Relaxed crystal structures

Cs2NbOCl5 (I4mm), relaxed in r2SCAN+rVV10:
{"group": "I4mm", "cell": {"a": 7.007, "c": 10.579}, "sites": [["Cs", "4b", 0, 0.5, 0], ["Nb", "2a", 0, 0, 0.23], ["O", "2a", 0, 0, 0.0672], ["Cl", "2a", 0, 0, 0.4806], ["Cl", "8c", 0.2432, 0.2432, 0.2513]]}

Cs2NbOBr5 (I4mm), relaxed in r2SCAN+rVV10:
{"group": "I4mm", "cell": {"a": 7.376, "c": 10.937}, "sites": [["Cs", "4b", 0, 0.5, 0], ["Nb", "2a", 0, 0, 0.2285], ["O", "2a", 0, 0, 0.0718], ["Br", "2a", 0, 0, 0.4876], ["Br", "8c", 0.2463, 0.2463, 0.2504]]}

AcTaO4 (I41/a), relaxed in r2SCAN+rVV10:
{"group": "I4_1/a", "origin": 2, "cell": {"a": 5.504, "c": 11.962}, "sites": [["Ac", "4a", 0, 0.25, 0.125], ["Ta", "4b", 0, 0.25, 0.625], ["O", "16f", 0.1537, 0.0103, 0.7095]]}

YAc3Nb4O16 (P-4), relaxed in r2SCAN+rVV10:
{"group": "P-4", "cell": {"a": 5.414, "c": 11.751}, "sites": [["Y", "1a", 0, 0, 0], ["Ac", "1d", 0.5, 0.5, 0.5], ["Ac", "2g", 0, 0.5, 0.7566], ["Nb", "1b", 0, 0, 0.5], ["Nb", "1c", 0.5, 0.5, 0], ["Nb", "2g", 0, 0.5, 0.226], ["O", "4h", 0.1426, 0.7473, 0.5837], ["O", "4h", 0.6887, 0.2736, 0.0833], ["O", "4h", 0.8379, 0.7594, 0.148], ["O", "4h", 0.3612, 0.2334, 0.6782]]}

YAcNb2O8 (I-4), relaxed in r2SCAN+rVV10:
{"group": "I-4", "cell": {"a": 5.351, "c": 11.437}, "sites": [["Y", "2a", 0, 0, 0], ["Ac", "2d", 0, 0.5, 0.75], ["Nb", "2b", 0, 0, 0.5], ["Nb", "2c", 0, 0.5, 0.25], ["O", "8g", 0.6786, 0.2576, 0.0823], ["O", "8g", 0.8488, 0.7477, 0.1589]]}

Y4Nb3VO16 (P-4), relaxed in r2SCAN+rVV10:
{"group": "P-4", "cell": {"a": 5.151, "c": 10.971}, "sites": [["Y", "1a", 0, 0, 0], ["Y", "1d", 0.5, 0.5, 0.5], ["Y", "2g", 0, 0.5, 0.7486], ["V", "1b", 0, 0, 0.5], ["Nb", "1c", 0.5, 0.5, 0], ["Nb", "2g", 0, 0.5, 0.2494], ["O", "4h", 0.1626, 0.768, 0.585], ["O", "4h", 0.6803, 0.2509, 0.0902], ["O", "4h", 0.8217, 0.7553, 0.1613], ["O", "4h", 0.3376, 0.2645, 0.6629]]}

Y4Nb3O12(AsO4) (P-4), relaxed in r2SCAN+rVV10:
{"group": "P-4", "cell": {"a": 5.145, "c": 10.977}, "sites": [["Y", "1a", 0, 0, 0], ["Y", "1d", 0.5, 0.5, 0.5], ["Y", "2g", 0, 0.5, 0.7496], ["As", "1b", 0, 0, 0.5], ["Nb", "1c", 0.5, 0.5, 0], ["Nb", "2g", 0, 0.5, 0.2541], ["O", "4h", 0.1699, 0.7794, 0.5848], ["O", "4h", 0.6757, 0.2457, 0.0889], ["O", "4h", 0.8254, 0.7521, 0.1629], ["O", "4h", 0.335, 0.2722, 0.6628]]}

Y4Nb3O12(AsO4) (P2), relaxed in r2SCAN+rVV10:
{"group": "P2", "cell": {"a": 5.196, "b": 10.977, "c": 5.091, "beta": 91.43}, "sites": [["Y", "1a", 0, 0.9985, 0], ["Y", "1d", 0.5, 0.4991, 0.5], ["Y", "1c", 0.5, 0.7517, 0], ["Y", "1b", 0, 0.2527, 0.5], ["As", "1a", 0, 0.5017, 0], ["Nb", "1d", 0.5, 0.0102, 0.5], ["Nb", "1c", 0.5, 0.2463, 0], ["Nb", "1b", 0, 0.7394, 0.5], ["O", "2e", 0.7836, 0.5851, 0.1737], ["O", "2e", 0.8347, 0.4159, 0.7738], ["O", "2e", 0.2462, 0.0926, 0.6897], ["O", "2e", 0.3339, 0.9145, 0.248], ["O", "2e", 0.749, 0.1609, 0.8108], ["O", "2e", 0.1645, 0.8352, 0.7546], ["O", "2e", 0.2766, 0.6631, 0.3327], ["O", "2e", 0.6619, 0.3371, 0.2659]]}

Lu4Nb3O12(AsO4) (P-4), relaxed in r2SCAN+rVV10:
{"group": "P-4", "cell": {"a": 5.081, "c": 10.807}, "sites": [["Lu", "1a", 0, 0, 0], ["Lu", "1d", 0.5, 0.5, 0.5], ["Lu", "2g", 0, 0.5, 0.7502], ["As", "1b", 0, 0, 0.5], ["Nb", "1c", 0.5, 0.5, 0], ["Nb", "2g", 0, 0.5, 0.255], ["O", "4h", 0.1756, 0.7785, 0.5857], ["O", "4h", 0.681, 0.2427, 0.0895], ["O", "4h", 0.8201, 0.754, 0.1625], ["O", "4h", 0.3301, 0.2767, 0.6619]]}

Lu4Nb3O12(AsO4) (C2), relaxed in r2SCAN:
{"group": "C2", "cell": {"a": 7.203, "b": 10.872, "c": 7.211, "beta": 89.97}, "sites": [["Lu", "2a", 0, 0.5, 0], ["Lu", "2b", 0, 0.0086, 0.5], ["Lu", "4c", 0.7538, 0.2543, 0.2477], ["As", "2a", 0, 0.002, 0], ["Nb", "2b", 0, 0.5056, 0.5], ["Nb", "4c", 0.7515, 0.7542, 0.2531], ["O", "4c", 0.1998, 0.0847, 0.97], ["O", "4c", 0.0287, 0.9184, 0.1993], ["O", "4c", 0.2158, 0.5978, 0.4661], ["O", "4c", 0.0362, 0.4153, 0.7169], ["O", "4c", 0.9706, 0.6642, 0.2066], ["O", "4c", 0.5315, 0.6696, 0.2998], ["O", "4c", 0.7935, 0.8474, 0.4709], ["O", "4c", 0.7003, 0.8354, 0.0325]]}

Y4Nb3O12(AsO4) (C2), relaxed in r2SCAN+rVV10:
{"group": "C2", "cell": {"a": 7.272, "b": 10.988, "c": 7.279, "beta": 89.98}, "sites": [["Y", "2a", 0, 0.5, 0], ["Y", "2b", 0, 0.0074, 0.5], ["Y", "4c", 0.7532, 0.2537, 0.2468], ["As", "2a", 0, 0.0015, 0], ["Nb", "2b", 0, 0.5053, 0.5], ["Nb", "4c", 0.7508, 0.7537, 0.2536], ["O", "4c", 0.1967, 0.0841, 0.9692], ["O", "4c", 0.0297, 0.9181, 0.1963], ["O", "4c", 0.2128, 0.597, 0.4654], ["O", "4c", 0.0365, 0.415, 0.7137], ["O", "4c", 0.9665, 0.6639, 0.2071], ["O", "4c", 0.5345, 0.6692, 0.3], ["O", "4c", 0.793, 0.8465, 0.4677], ["O", "4c", 0.7002, 0.8351, 0.0362]]}

Lu4Nb3VO16 (C2), relaxed in r2SCAN:
{"group": "C2", "cell": {"a": 7.205, "b": 10.862, "c": 7.23, "beta": 89.92}, "sites": [["Lu", "2a", 0, 0.5, 0], ["Lu", "2b", 0, 0.0062, 0.5], ["Lu", "4c", 0.752, 0.2529, 0.2477], ["V", "2a", 0, 0.0004, 0], ["Nb", "2b", 0, 0.5036, 0.5], ["Nb", "4c", 0.7495, 0.7535, 0.2531], ["O", "4c", 0.2017, 0.0844, 0.966], ["O", "4c", 0.0322, 0.9162, 0.2016], ["O", "4c", 0.2154, 0.5962, 0.4648], ["O", "4c", 0.0363, 0.4138, 0.7173], ["O", "4c", 0.9681, 0.6631, 0.2076], ["O", "4c", 0.5315, 0.667, 0.2985], ["O", "4c", 0.7911, 0.8466, 0.47], ["O", "4c", 0.7015, 0.8352, 0.0325]]}

Lu4Nb3VO16 (C2), relaxed in r2SCAN+rVV10:
{"group": "C2", "cell": {"a": 7.045, "b": 10.807, "c": 7.341, "beta": 88.73}, "sites": [["Lu", "2a", 0, 0.501, 0], ["Lu", "2b", 0, 0.0072, 0.5], ["Lu", "4c", 0.7523, 0.2511, 0.249], ["V", "2a", 0, 0.993, 0], ["Nb", "2b", 0, 0.4952, 0.5], ["Nb", "4c", 0.7505, 0.7629, 0.2508], ["O", "4c", 0.1982, 0.0821, 0.963], ["O", "4c", 0.024, 0.9133, 0.2077], ["O", "4c", 0.2113, 0.5944, 0.4593], ["O", "4c", 0.0266, 0.4112, 0.7231], ["O", "4c", 0.9639, 0.664, 0.2038], ["O", "4c", 0.5377, 0.667, 0.2993], ["O", "4c", 0.7839, 0.8484, 0.4764], ["O", "4c", 0.7065, 0.8362, 0.0247]]}

Lu4Nb3O12(AsO4) (P1), relaxed in r2SCAN:
{"group": "P1", "cell": {"a": 5.052, "b": 6.495, "c": 10.251, "alpha": 112.53, "beta": 88.28, "gamma": 67.81}, "sites": [["Lu", "1a", 0.5, 0, 0.25], ["Lu", "1a", 0.5161, -0.008, 0.7564], ["Lu", "1a", 0.243, 0.4947, 0.1259], ["Lu", "1a", 0.2772, 0.4858, 0.6285], ["As", "1a", 0.0022, -0.0088, 0.0028], ["Nb", "1a", 0.0282, -0.0283, 0.4962], ["Nb", "1a", 0.745, 0.525, 0.3864], ["Nb", "1a", 0.7577, 0.4905, 0.8769], ["O", "1a", 0.6788, 0.1603, 0.1239], ["O", "1a", 0.149, 0.1603, 0.9609], ["O", "1a", 0.2481, 0.8308, 0.0779], ["O", "1a", 0.9304, 0.8187, 0.8463], ["O", "1a", 0.6857, 0.1677, 0.6365], ["O", "1a", 0.1838, 0.1674, 0.4616], ["O", "1a", 0.318, 0.8035, 0.5781], ["O", "1a", 0.8877, 0.8156, 0.3343], ["O", "1a", 0.1007, 0.3315, 0.2547], ["O", "1a", 0.6031, 0.3183, 0.4175], ["O", "1a", 0.456, 0.6798, 0.2955], ["O", "1a", 0.877, 0.6792, 0.5542], ["O", "1a", 0.1192, 0.3104, 0.7491], ["O", "1a", 0.559, 0.325, 0.9192], ["O", "1a", 0.5182, 0.6605, 0.7832], ["O", "1a", 0.8278, 0.6593, 0.0564]]}

Rb2NbOCl5 (Pc), relaxed in r2SCAN:
{"group": "Pn", "cell": {"a": 7.018, "b": 6.99, "c": 10.357, "beta": 89.95}, "sites": [["Rb", "2a", 0.505, 0.2216, 0.25], ["Rb", "2a", 0.5326, 0.258, 0.7498], ["Nb", "2a", 0.9928, 0.2412, 0.9819], ["O", "2a", 0.9549, 0.2245, 0.818], ["Cl", "2a", 0.0328, 0.2491, 0.2351], ["Cl", "2a", 0.2237, 0.4971, 0.9773], ["Cl", "2a", 0.7715, 0.9821, 0.0271], ["Cl", "2a", 0.7428, 0.4727, 0.0187], ["Cl", "2a", 0.2549, 0.0154, 0.9878]]}

Lu4Nb3SbO16 (C2), relaxed in r2SCAN:
{"group": "C2", "cell": {"a": 7.265, "b": 10.844, "c": 7.267, "beta": 89.99}, "sites": [["Lu", "2a", 0, 0.5, 0], ["Lu", "2b", 0, 0.0024, 0.5], ["Lu", "4c", 0.7518, 0.2512, 0.2508], ["Sb", "2a", 0, 0.001, 0], ["Nb", "2b", 0, 0.5013, 0.5], ["Nb", "4c", 0.7524, 0.7513, 0.2498], ["O", "4c", 0.22, 0.0924, 0.9673], ["O", "4c", 0.0318, 0.9096, 0.2202], ["O", "4c", 0.2175, 0.5915, 0.4654], ["O", "4c", 0.035, 0.4112, 0.7174], ["O", "4c", 0.9696, 0.6609, 0.2146], ["O", "4c", 0.5333, 0.6622, 0.2863], ["O", "4c", 0.7859, 0.8411, 0.4685], ["O", "4c", 0.7143, 0.8408, 0.0319]]}

Lu4Nb3VO16 (P1), relaxed in r2SCAN+rVV10:
{"group": "P1", "cell": {"a": 5.039, "b": 6.456, "c": 10.249, "alpha": 112.51, "beta": 87.92, "gamma": 68}, "sites": [["Lu", "1a", 0.5, 0, 0.25], ["Lu", "1a", 0.5208, 0.9922, 0.7567], ["Lu", "1a", 0.2453, 0.4946, 0.1259], ["Lu", "1a", 0.279, 0.4856, 0.6279], ["V", "1a", 0.0059, 0.9878, 0.0022], ["Nb", "1a", 0.0313, 0.9681, 0.4956], ["Nb", "1a", 0.7456, 0.5268, 0.3869], ["Nb", "1a", 0.7605, 0.4928, 0.8765], ["O", "1a", 0.6745, 0.1618, 0.1226], ["O", "1a", 0.1557, 0.1621, 0.9628], ["O", "1a", 0.252, 0.8279, 0.081], ["O", "1a", 0.9345, 0.8142, 0.8415], ["O", "1a", 0.6883, 0.1699, 0.6366], ["O", "1a", 0.1834, 0.1684, 0.4622], ["O", "1a", 0.3243, 0.8028, 0.5782], ["O", "1a", 0.8867, 0.8139, 0.3341], ["O", "1a", 0.0992, 0.3285, 0.2535], ["O", "1a", 0.6047, 0.3161, 0.4159], ["O", "1a", 0.4542, 0.68, 0.2967], ["O", "1a", 0.8829, 0.6809, 0.5531], ["O", "1a", 0.1235, 0.3087, 0.749], ["O", "1a", 0.567, 0.3236, 0.9192], ["O", "1a", 0.5149, 0.6643, 0.7854], ["O", "1a", 0.8319, 0.6628, 0.0556]]}

Lu4Nb3VO16 (P2), relaxed in r2SCAN+rVV10:
{"group": "P2", "cell": {"a": 5.22, "b": 10.621, "c": 4.985, "beta": 94.46}, "sites": [["Lu", "1a", 0, 0.3825, 0], ["Lu", "1a", 0, 0.8855, 0], ["Lu", "1c", 0.5, 0.1303, 0], ["Lu", "1c", 0.5, 0.6257, 0], ["V", "1b", 0, 0.147, 0.5], ["Nb", "1b", 0, 0.6484, 0.5], ["Nb", "1d", 0.5, 0.3609, 0.5], ["Nb", "1d", 0.5, 0.8637, 0.5], ["O", "2e", 0.2113, 0.2227, 0.2796], ["O", "2e", 0.2297, 0.7273, 0.26], ["O", "2e", 0.8436, 0.0474, 0.2737], ["O", "2e", 0.8327, 0.5421, 0.2483], ["O", "2e", 0.2922, 0.2863, 0.762], ["O", "2e", 0.2682, 0.7875, 0.7405], ["O", "2e", 0.6726, 0.4702, 0.7437], ["O", "2e", 0.6575, 0.9695, 0.7614]]}
